Relaxed structures from a DFT study of B on Si's site next to interstitial C in SiC (P63mc); 4H polytype, on the hexagonal site of Si

They can include metastable forms, forms that only their symmetry keeps from distorting, and reference structures, such as a clean host or a free molecule. Many lattices were held, and may come from another functional. Learned potentials proposed many of the starting structures, and made any amorphous part.

A supercell with the defect (1 B, 81 C and 79 Si atoms, net moment 1 μB), relaxed in HSE06:
161
Lattice="-6.1558 10.6622 0 7.6948 -2.6655 -10.0772 -12.3116 -5.3311 0" pbc="T T T"
Si -6.159 -0.006 -10.075
Si -3.073 -0.001 -10.072
Si 3.075 -0.012 -10.074
Si 6.148 -0.002 -10.066
Si 4.609 2.659 -10.076
Si -0.009 5.334 -10.073
Si 3.071 5.326 -10.076
Si 1.534 7.99 -10.066
Si 4.576 -2.69 -9.996
C 1.453 -2.774 -8.281
C -3.215 5.315 -8.281
C -6.144 -5.309 -8.178
C -3.089 -5.33 -8.188
C -7.706 -2.675 -8.185
C -4.623 -2.658 -8.186
C -1.571 -2.667 -8.195
C -9.245 -0.007 -8.185
C -6.164 -0.01 -8.185
C -3.073 0.003 -8.183
C 0.012 -0.026 -8.191
C 3.084 -0.025 -8.182
C -4.632 2.641 -8.19
C -10.747 2.668 -8.178
C -7.698 2.653 -8.188
C -1.554 2.691 -8.19
C 1.53 2.661 -8.191
C -6.206 5.303 -8.205
C -0.016 5.352 -8.18
C 4.666 -2.637 -8.009
B -3.575 6.822 -7.972
Si -4.615 -6.215 -7.55
Si -3.094 -3.554 -7.559
Si -0.062 -3.59 -7.586
Si -6.155 -3.541 -7.554
Si 1.56 -0.961 -7.575
Si -7.705 -0.897 -7.558
Si -4.616 -0.885 -7.557
Si -1.539 -0.894 -7.56
Si -9.225 1.77 -7.554
Si -6.164 1.763 -7.559
Si -3.081 1.781 -7.559
Si -0.008 1.772 -7.564
Si 3.064 1.763 -7.558
Si -7.72 4.427 -7.563
Si -4.678 4.41 -7.584
Si 1.521 4.438 -7.557
Si -1.59 4.5 -7.574
Si 4.647 -0.846 -7.51
Si 0.053 7.116 -7.508
C -2.553 7.413 -7.111
C -9.237 -3.554 -5.665
C -3.068 -3.55 -5.664
C -6.145 -3.538 -5.659
C -10.774 -0.889 -5.663
C -7.693 -0.886 -5.664
C -4.61 -0.88 -5.662
C -1.535 -0.888 -5.663
C 1.549 -0.89 -5.677
C -9.216 1.779 -5.659
C -6.146 1.784 -5.665
C -3.074 1.782 -5.663
C -0.002 1.777 -5.666
C -7.688 4.445 -5.668
C -10.761 4.45 -5.654
C -4.602 4.462 -5.682
C -1.534 4.455 -5.676
C -6.133 7.112 -5.683
C -2.915 7.204 -5.65
C -7.663 -6.183 -5.624
C -12.264 1.789 -5.621
Si -3.045 5.363 -5.062
Si -4.574 8.01 -5.063
Si -9.226 -5.327 -5.035
Si -6.132 -5.306 -5.025
Si -7.696 -2.664 -5.047
Si -4.603 -2.655 -5.041
Si -1.523 -2.662 -5.042
Si -12.304 0.007 -5.033
Si -9.232 0 -5.044
Si -6.151 0.007 -5.044
Si -3.071 0.006 -5.038
Si 0.005 0 -5.044
Si -13.756 2.721 -4.95
Si -10.737 2.676 -5.02
Si -7.681 2.672 -5.041
Si -4.606 2.679 -5.043
Si -1.537 2.672 -5.044
Si 1.537 2.666 -5.042
Si -9.22 5.337 -5.04
Si -6.145 5.338 -5.049
C -10.777 -2.668 -3.151
C -7.704 -2.671 -3.164
C -4.61 -2.664 -3.153
C -9.238 -0.002 -3.157
C -6.157 0.003 -3.156
C -7.687 2.671 -3.154
C -9.223 5.333 -3.152
C -6.15 5.333 -3.155
C -3.072 5.346 -3.163
C -4.6 7.992 -3.164
C -9.237 -5.332 -3.146
C -12.312 -0.002 -3.144
C -3.078 0.001 -3.144
C -0.002 0.001 -3.145
C -13.816 2.684 -3.091
C -10.756 2.672 -3.133
C -4.612 2.667 -3.149
C -1.539 2.663 -3.145
C -12.301 5.337 -3.141
C -7.689 7.999 -3.149
Si -6.165 -1.783 -2.55
Si -10.775 -4.443 -2.517
Si -7.694 -4.444 -2.523
Si -12.313 -1.779 -2.516
Si -9.239 -1.778 -2.528
Si -3.075 -1.772 -2.512
Si -13.843 0.892 -2.51
Si -10.771 0.89 -2.518
Si -7.702 0.893 -2.538
Si -4.614 0.886 -2.514
Si -1.547 0.884 -2.498
Si -15.381 3.557 -2.511
Si -12.285 3.566 -2.489
Si -9.22 3.559 -2.513
Si -6.149 3.556 -2.521
Si -3.074 3.561 -2.524
Si -10.763 6.217 -2.529
Si -7.688 6.223 -2.52
Si -4.611 6.221 -2.525
Si -6.147 8.884 -2.524
C -6.187 -1.796 -0.674
C -7.722 0.894 -0.653
C -10.781 -4.445 -0.621
C -12.32 -1.782 -0.62
C -9.247 -1.78 -0.632
C -13.857 0.882 -0.617
C -10.782 0.889 -0.624
C -4.637 0.871 -0.606
C -1.567 0.872 -0.576
C -15.395 3.549 -0.617
C -6.154 3.549 -0.622
C -3.082 3.549 -0.624
C -12.306 3.55 -0.604
C -9.228 3.556 -0.617
C -13.858 6.208 -0.628
C -10.776 6.196 -0.646
C -7.696 6.223 -0.621
C -4.619 6.217 -0.626
C -9.256 8.877 -0.605
C -6.159 8.883 -0.623
Si -6.209 -0.026 -0.065
Si -10.819 7.965 -0.063
Si -10.783 -2.669 -0.001
Si -7.717 -2.679 -0.018
Si -12.319 -0.003 0.001
Si -9.249 -0.003 -0.01
Si -7.696 2.659 -0.004
Si -15.398 5.324 -0.001
Si -12.317 5.323 -0.001
Si -9.237 5.333 -0.002
Si -6.16 5.328 -0.004
